Relaxed point defects in Al2GaN3 (Cmc21)

Each is one defect in a periodic cell, named by the atoms that it adds and removes. Nearby atoms may have rearranged, and its site needn't be the most stable one. Unless it was free, the lattice is the bulk crystal's, which may come from another functional.

Si in place of one Al atom (Al31Ga16N48Si, charge -1), loosely relaxed in r2SCAN:
96
Lattice="0 10.8407 0 -9.3914 5.4204 0 0 5.4204 10.1122" pbc="T T T"
Al -1.513 4.57 0.017
Ga -9.334 7.26 0.007
Al -3.164 7.28 0.011
Al -1.629 9.964 0.007
Al -6.233 12.502 0.026
Al -7.828 15.307 0.008
Si -7.5 10.034 0.052
Ga -4.988 10.107 0.115
N -1.604 4.556 1.908
N -6.295 7.262 1.881
N -3.074 7.259 1.912
N -7.791 9.948 1.857
N -1.587 9.968 1.906
N -6.289 12.681 1.929
N -3.066 12.689 1.899
N -7.775 15.38 1.903
N -4.686 4.475 1.963
N -9.382 7.185 1.972
N -9.378 12.596 1.958
N -4.634 9.89 2.103
Al -3.11 3.618 2.532
Ga -0.006 3.629 2.533
Al -7.806 6.323 2.516
Ga -4.685 6.345 2.523
Al -1.564 6.322 2.537
Al -6.239 9.044 2.525
Al -7.802 11.737 2.52
Al -1.567 11.741 2.533
Ga -4.67 11.759 2.547
Ga -9.381 14.464 2.526
Al -6.259 14.452 2.524
Al -3.082 9.03 2.56
N -1.587 6.295 4.432
N -6.308 9.009 4.424
N -7.784 11.702 4.412
N -1.601 11.718 4.435
N -6.294 14.426 4.419
N -3.079 14.434 4.429
N -7.775 17.143 4.407
N -0.002 3.664 4.506
N -4.683 6.377 4.488
N -3.049 9.003 4.459
N -4.671 11.795 4.506
N -9.381 14.496 4.485
Ga -4.677 9.918 5.049
Al -6.26 12.635 5.027
Al -7.809 15.366 5.028
Al -1.574 4.525 5.081
Al -6.266 7.234 5.05
Al -3.096 7.232 5.06
Al -7.812 9.936 5.073
Al -1.55 9.943 5.084
Ga -9.376 12.64 5.075
Al -3.109 12.663 5.076
Ga -4.69 15.348 5.058
Ga -9.384 18.058 5.054
N -3.052 7.263 6.935
N -6.294 12.627 6.899
N -7.782 15.4 6.901
N -6.307 18.09 6.937
N -4.685 9.875 7.028
N -7.782 9.953 6.965
N -1.575 9.976 6.98
N -9.368 12.625 7.043
N -0.005 12.611 7.011
N -3.089 12.695 6.973
N -4.72 15.318 7.01
N -1.625 15.393 6.98
Al -6.303 14.408 7.508
Al -1.557 6.336 7.6
Al -6.267 9.008 7.609
Al -3.093 9.031 7.593
Al -7.801 11.733 7.6
Ga -4.693 11.747 7.582
Al -1.579 11.757 7.6
Ga -9.336 14.501 7.645
Al -3.163 14.476 7.643
Ga -0.011 14.471 7.598
Al -7.824 17.157 7.551
Ga -4.67 17.198 7.569
N -6.53 14.221 9.316
N -7.843 17.098 9.447
N -1.556 6.336 9.492
N -6.312 8.94 9.505
N -3.015 9.054 9.486
N -7.806 11.641 9.489
N -4.706 11.766 9.546
N -1.643 11.755 9.49
N -3.203 14.495 9.534
N -4.582 17.355 9.465
N -0.04 14.493 9.558
N -9.236 14.613 9.627
Al -3.058 7.282 10.108
Ga -4.687 9.89 10.104
Al -6.304 12.581 10.091
Ga -0.029 12.632 10.104

Si in place of one Al atom (Al63Ga32N96Si, charge +1), relaxed in r2SCAN:
192
Lattice="-9.3914 0 10.1122 9.3914 0 10.1122 -9.3914 10.8407 0" pbc="T T T"
N -3.089 1.831 1.897
N -6.302 7.253 1.896
N -7.785 9.964 1.896
N 0.001 1.763 1.96
N -4.692 4.469 1.964
Al -1.581 0.895 2.53
Al 1.576 0.893 2.532
Al -3.123 3.606 2.53
Al -7.815 6.319 2.525
Ga -4.698 6.336 2.534
Ga -9.393 9.045 2.532
Al -6.272 9.028 2.529
N -1.606 0.879 4.423
N 1.606 0.877 4.422
N -6.3 3.587 4.423
N -3.087 3.588 4.425
N -7.784 6.299 4.423
N -1.609 6.299 4.422
N -6.303 9.007 4.426
N -4.697 0.95 4.496
N 0.007 3.666 4.474
N -4.696 6.37 4.499
N -9.392 9.08 4.496
Al -7.814 4.522 5.037
Al -3.119 1.81 5.056
Ga 0.001 1.793 5.057
Al 3.116 1.813 5.051
Ga -4.695 4.503 5.06
Al -1.576 4.524 5.054
Ga -9.39 7.214 5.06
Al -6.274 7.232 5.058
Al -3.119 7.234 5.057
Al -10.968 9.942 5.058
Al -7.815 9.941 5.057
Ga -4.697 9.925 5.06
N 3.087 1.835 6.946
N -7.785 4.541 6.937
N -1.608 4.539 6.949
N 1.608 4.54 6.95
N -6.306 1.84 6.963
N -3.087 1.83 6.952
N 0 1.761 7.016
N -4.703 4.466 7.034
N -9.385 7.174 7.034
N -6.31 7.245 6.963
N 0.002 7.176 7.015
N -12.479 7.252 6.954
N -3.087 7.253 6.953
N -14.088 9.891 7.022
N -4.7 9.887 7.023
N -10.997 9.96 6.954
N -7.784 9.963 6.952
Al -7.816 0.895 7.582
Ga -4.693 0.917 7.582
Al -1.575 0.897 7.583
Al 1.577 0.9 7.582
Ga 4.693 0.915 7.584
Ga -9.381 3.632 7.561
Al -6.285 3.615 7.567
Al -3.119 3.605 7.581
Ga -0.001 3.625 7.59
Al 3.12 3.608 7.586
Al -10.971 6.321 7.583
Al -7.815 6.303 7.567
Ga -4.69 6.339 7.581
Al -1.574 6.317 7.582
Al -12.512 9.03 7.585
Ga -9.389 9.048 7.582
Al -6.276 9.027 7.583
Al -3.119 9.031 7.585
N -7.786 0.879 9.479
N -1.608 0.876 9.48
N 1.608 0.873 9.479
N 4.698 0.947 9.547
N 7.797 0.894 9.482
N -4.708 0.973 9.545
N -6.398 3.643 9.511
N -3.105 3.59 9.479
N 3.095 3.587 9.481
N -7.782 6.189 9.511
N -11 6.3 9.48
N -1.608 6.298 9.477
N 1.608 6.298 9.479
N -14.087 6.37 9.545
N -4.693 6.371 9.546
N -15.695 9.009 9.477
N -12.483 9.013 9.481
N -6.316 8.986 9.48
N -3.087 9.013 9.481
N -9.386 9.063 9.549
N 0 9.081 9.546
N -9.3 3.717 9.576
N -0.003 3.66 9.55
Ga -9.379 1.783 10.122
Al -6.288 1.805 10.118
Al -3.12 1.811 10.114
Ga 0.002 1.792 10.117
Al 3.12 1.81 10.113
Al 6.273 1.811 10.116
Al -10.964 4.536 10.117
Si -7.816 4.522 10.113
Ga -4.685 4.522 10.122
Al -1.578 4.524 10.113
Al 1.578 4.522 10.114
Ga 4.702 4.505 10.115
Al -12.52 7.237 10.115
Ga -9.413 7.211 10.122
Al -6.258 7.222 10.118
Al -3.111 7.237 10.113
Ga 0.001 7.212 10.116
Al 3.119 7.231 10.113
Al -17.207 9.935 10.114
Ga -14.092 9.932 10.113
Al -10.968 9.94 10.113
Al -7.816 9.94 10.115
Ga -4.7 9.92 10.114
Al -1.572 9.945 10.114
N -7.785 4.541 11.893
N -6.309 1.836 12.002
N -3.089 1.831 12.008
N 3.088 1.83 12.007
N -10.995 4.542 12.003
N -1.612 4.542 12.008
N 1.607 4.541 12.01
N -6.305 7.247 12.002
N -12.479 7.251 12.009
N -3.089 7.251 12.008
N -10.998 9.96 12.008
N -7.785 9.961 12.008
N -1.608 9.964 12.008
N 0 1.757 12.078
N -4.699 4.47 12.071
N -9.391 7.174 12.071
N -0.002 7.18 12.078
N -14.088 9.893 12.075
N -4.699 9.887 12.075
Ga -4.693 0.914 12.644
Al -1.575 0.897 12.642
Al 1.577 0.898 12.644
Ga 4.692 0.914 12.645
Ga -9.408 3.617 12.639
Al -6.263 3.602 12.629
Al -3.116 3.606 12.643
Ga -0.002 3.625 12.64
Al 3.12 3.606 12.637
Al -10.972 6.32 12.644
Al -7.815 6.329 12.629
Ga -4.69 6.34 12.649
Al -1.575 6.318 12.642
Al -12.512 9.029 12.641
Al -6.274 9.03 12.642
Al -3.12 9.029 12.641
Ga -9.392 9.05 12.646
N -1.608 0.877 14.539
N 1.607 0.877 14.542
N -6.314 3.594 14.514
N -3.09 3.589 14.537
N -7.783 6.285 14.514
N -1.607 6.298 14.541
N -12.481 9.01 14.536
N -6.305 9.005 14.534
N -3.088 9.009 14.536
N -4.698 0.953 14.602
N -0.002 3.659 14.605
N -4.694 6.371 14.604
N -9.392 9.078 14.604
Al -3.121 1.811 15.169
Ga -0.001 1.793 15.169
Al 3.119 1.812 15.17
Al -7.815 4.521 15.174
Ga -4.698 4.504 15.168
Al -1.576 4.522 15.168
Ga -9.391 7.211 15.167
Al -6.273 7.229 15.164
Al -3.118 7.234 15.17
Al -10.969 9.941 15.171
Al -7.815 9.94 15.17
Ga -4.696 9.922 15.171
N -3.089 1.83 17.064
N 0.001 1.768 17.143
N -4.694 4.466 17.129
N -1.6 4.539 17.073
N -6.306 7.25 17.058
N -10.999 9.965 17.067
N -7.785 9.964 17.065
Al -1.578 0.9 17.695
Al -3.118 3.604 17.694
Al -7.815 6.317 17.698
Ga -4.698 6.335 17.696
Ga -9.392 9.043 17.697
Al -6.273 9.027 17.693
N -3.063 3.587 19.591

Si in place of one Al atom (Al31Ga16N48Si, charge +1), relaxed in HSE06:
96
Lattice="0 10.8407 0 -9.3914 5.4204 0 0 5.4204 10.1122" pbc="T T T"
Al -3.112 1.813 0.002
Al -7.814 4.512 0.003
Ga -4.693 4.505 -0.001
Al -1.571 4.537 0.006
Ga -9.376 7.203 0.01
Al -6.286 7.223 0.008
Al -3.125 7.233 0.001
Ga -0.018 7.208 0.011
Si -7.814 9.939 0.003
Ga -4.686 9.943 0.011
Al -6.254 12.641 0.007
N -7.786 9.961 1.784
N -1.597 4.542 1.895
N -6.301 7.253 1.894
N -3.091 7.251 1.897
N -1.602 9.962 1.893
N -6.298 12.666 1.893
N -3.09 12.672 1.898
N -7.786 15.38 1.898
N -4.693 4.474 1.955
N -9.386 7.187 1.958
N -4.696 9.896 1.958
N -9.389 12.6 1.957
Al -3.12 3.609 2.528
Ga -0.015 3.615 2.528
Al -7.813 6.315 2.53
Ga -4.693 6.333 2.534
Al -1.578 6.321 2.532
Al -6.259 9.022 2.518
Al -3.116 9.028 2.529
Ga -0.001 9.047 2.531
Al -1.576 11.738 2.529
Al -7.814 11.751 2.518
Ga -4.689 11.759 2.539
Al -6.268 14.449 2.525
N -1.602 6.298 4.427
N -6.308 9.012 4.409
N -3.093 9.009 4.426
N -7.786 11.707 4.41
N -1.599 11.719 4.427
N -6.296 14.425 4.422
N -3.09 14.43 4.426
N -7.787 17.139 4.424
N -4.698 6.366 4.493
N -9.383 9.079 4.477
N 0 9.072 4.488
N -4.695 11.785 4.493
Al -7.813 15.358 5.039
Al -1.575 4.522 5.054
Al -6.274 7.231 5.053
Al -3.119 7.231 5.055
Al -7.813 9.939 5.062
Ga -4.695 9.924 5.055
Al -1.575 9.939 5.055
Ga -9.39 12.632 5.053
Al -6.271 12.649 5.053
Al -3.116 12.651 5.055
Ga -4.695 15.343 5.058
Ga -9.387 18.053 5.057
N -7.788 15.383 6.939
N -3.091 7.253 6.954
N -4.695 9.893 7.018
N -7.787 9.964 6.955
N -1.593 9.961 6.962
N -9.385 12.612 7.023
N -6.301 12.68 6.96
N -3.091 12.673 6.953
N -4.702 15.312 7.028
N -1.598 15.383 6.955
N -9.382 18.022 7.026
N -6.303 18.091 6.961
Al -1.573 6.323 7.579
Al -6.272 9.03 7.583
Al -3.116 9.031 7.58
Al -7.813 11.739 7.584
Al -1.577 11.744 7.579
Ga -4.694 11.757 7.58
Ga -9.379 14.472 7.562
Al -6.284 14.458 7.565
Al -3.118 14.451 7.579
Al -7.813 17.147 7.565
Ga -4.69 17.178 7.581
Ga -9.39 19.886 7.586
N -1.588 6.311 9.481
N -6.304 8.99 9.482
N -3.07 9.011 9.481
N -7.787 11.715 9.481
N -1.604 11.721 9.479
N -4.709 11.801 9.542
N -3.106 14.434 9.481
N -6.394 14.484 9.514
N -7.783 17.027 9.514
N -4.69 17.207 9.543
N -9.386 19.898 9.547
N -9.297 14.552 9.576
Al -1.574 15.362 10.11

Si in place of one Al atom (Al31Ga16N48Si, atomic moments summing to 0.6 μB), relaxed in HSE06:
96
Lattice="0 10.8407 0 -9.3914 5.4204 0 0 5.4204 10.1122" pbc="T T T"
Al -3.102 1.82 0.008
Al -7.807 4.514 0.009
Ga -4.687 4.509 0.004
Al -1.564 4.541 0.013
Ga -9.37 7.209 0.015
Al -6.281 7.228 0.014
Al -3.121 7.24 0.008
Ga -0.011 7.213 0.016
Si -7.806 9.944 0.008
Ga -4.683 9.946 0.017
Al -1.568 9.946 0.004
Al -6.249 12.643 0.013
N -7.777 9.968 1.788
N -1.595 4.548 1.901
N -6.298 7.258 1.9
N -3.085 7.257 1.903
N -1.599 9.967 1.898
N -6.294 12.672 1.898
N -3.082 12.677 1.903
N -7.78 15.385 1.903
N -4.688 4.476 1.965
N -9.381 7.188 1.967
N -4.69 9.898 1.967
N -9.386 12.601 1.966
Al -3.114 3.613 2.535
Ga -0.008 3.621 2.533
Al -7.807 6.319 2.538
Ga -4.688 6.337 2.539
Al -1.574 6.325 2.54
Al -6.254 9.027 2.523
Al -3.109 9.033 2.536
Al -1.57 11.742 2.535
Al -7.808 11.756 2.523
Ga -4.684 11.763 2.544
Ga -9.387 14.471 2.536
Al -6.263 14.453 2.531
N -1.599 6.303 4.432
N -6.304 9.015 4.412
N -3.084 9.013 4.431
N -7.777 11.709 4.413
N -1.595 11.723 4.431
N -6.292 14.427 4.426
N -3.082 14.433 4.432
N -7.779 17.142 4.431
N -4.692 6.372 4.5
N -9.378 9.086 4.484
N -4.689 11.791 4.502
N -9.386 14.499 4.495
Al -7.806 15.362 5.045
Al -1.568 4.527 5.061
Al -6.267 7.236 5.06
Al -3.114 7.236 5.062
Al -7.807 9.944 5.067
Ga -4.689 9.927 5.063
Al -1.569 9.946 5.06
Ga -9.383 12.636 5.059
Al -6.266 12.653 5.059
Al -3.11 12.656 5.061
Ga -4.689 15.347 5.064
Ga -9.382 18.058 5.063
N -7.781 15.388 6.942
N -3.084 7.258 6.959
N -4.69 9.894 7.027
N -7.78 9.969 6.958
N -1.59 9.968 6.964
N -9.38 12.613 7.03
N -6.298 12.683 6.964
N -3.084 12.678 6.957
N -4.696 15.313 7.035
N -1.597 15.389 6.959
N -9.378 18.024 7.034
N -6.3 18.095 6.965
Al -1.568 6.328 7.586
Al -6.268 9.033 7.589
Al -3.107 9.035 7.587
Al -7.808 11.742 7.59
Al -1.572 11.748 7.587
Ga -4.688 11.761 7.588
Ga -9.375 14.476 7.571
Al -6.279 14.461 7.572
Al -3.112 14.454 7.587
Al -7.807 17.15 7.573
Ga -4.685 17.182 7.588
Ga -9.385 19.891 7.591
N -1.584 6.313 9.486
N -6.301 8.99 9.485
N -3.061 9.016 9.485
N -7.78 11.716 9.486
N -1.603 11.725 9.485
N -3.098 14.439 9.486
N -6.39 14.483 9.516
N -7.774 17.03 9.518
N -4.703 11.809 9.551
N -9.29 14.561 9.585
N -4.681 17.215 9.55
N -9.381 19.907 9.554

Si in place of one Al atom (Al31Ga16N48Si, charge -1), loosely relaxed in HSE06:
96
Lattice="0 10.8407 0 -9.3914 5.4204 0 0 5.4204 10.1122" pbc="T T T"
Al -1.516 4.568 0.013
Ga -9.331 7.263 0.005
Al -3.165 7.28 0.007
Al -1.627 9.962 0.004
Al -6.24 12.506 0.022
Al -7.828 15.305 0.007
Si -7.499 10.041 0.051
Ga -4.979 10.108 0.112
N -1.599 4.555 1.908
N -6.29 7.264 1.882
N -3.081 7.254 1.911
N -7.8 9.945 1.857
N -1.584 9.967 1.906
N -6.283 12.677 1.929
N -3.074 12.684 1.902
N -7.781 15.38 1.906
N -4.685 4.478 1.961
N -9.381 7.188 1.969
N -9.377 12.598 1.959
N -4.635 9.892 2.096
Al -3.11 3.617 2.529
Ga -0.006 3.627 2.528
Al -7.805 6.326 2.517
Ga -4.688 6.343 2.525
Al -1.565 6.323 2.535
Al -6.241 9.047 2.528
Al -7.799 11.736 2.52
Al -1.566 11.742 2.531
Ga -9.383 14.463 2.527
Al -6.26 14.452 2.519
Al -3.083 9.029 2.555
Ga -4.673 11.756 2.557
N -1.582 6.298 4.433
N -6.303 9.01 4.429
N -7.789 11.703 4.414
N -1.596 11.72 4.435
N -6.289 14.428 4.418
N -3.083 14.434 4.428
N -7.781 17.146 4.41
N 0 3.662 4.499
N -4.685 6.373 4.488
N -3.055 9.003 4.457
N -4.671 11.79 4.513
N -9.383 14.493 4.484
Al -6.262 12.636 5.025
Al -7.809 15.365 5.025
Al -1.575 4.524 5.074
Al -6.267 7.234 5.051
Al -3.097 7.23 5.059
Al -7.811 9.935 5.072
Ga -4.678 9.917 5.051
Al -1.553 9.943 5.081
Ga -9.375 12.642 5.076
Al -3.107 12.662 5.075
Ga -4.69 15.348 5.058
Ga -9.385 18.061 5.055
N -3.061 7.26 6.937
N -6.286 12.631 6.899
N -7.79 15.4 6.899
N -6.299 18.091 6.94
N -4.683 9.875 7.027
N -7.789 9.957 6.966
N -1.567 9.974 6.979
N -9.366 12.626 7.039
N -0.004 12.613 7.009
N -3.095 12.693 6.973
N -4.716 15.317 7.006
N -1.613 15.395 6.976
Al -6.305 14.413 7.512
Al -1.557 6.339 7.602
Al -6.269 9.012 7.61
Al -3.089 9.032 7.593
Al -7.796 11.739 7.603
Ga -4.693 11.744 7.586
Al -1.581 11.757 7.6
Al -3.155 14.478 7.64
Ga -0.008 14.469 7.604
Al -7.82 17.158 7.552
Ga -4.673 17.191 7.575
Ga -9.334 14.497 7.653
N -6.53 14.227 9.321
N -7.853 17.102 9.448
N -1.549 6.336 9.496
N -6.308 8.948 9.506
N -3.022 9.051 9.489
N -7.807 11.641 9.494
N -4.706 11.76 9.548
N -1.639 11.756 9.492
N -3.195 14.491 9.529
N -4.585 17.351 9.469
N -0.038 14.484 9.561
N -9.248 14.605 9.627
Al -3.057 7.278 10.107
Ga -4.688 9.888 10.105
Al -6.303 12.585 10.087
Ga -0.031 12.629 10.108
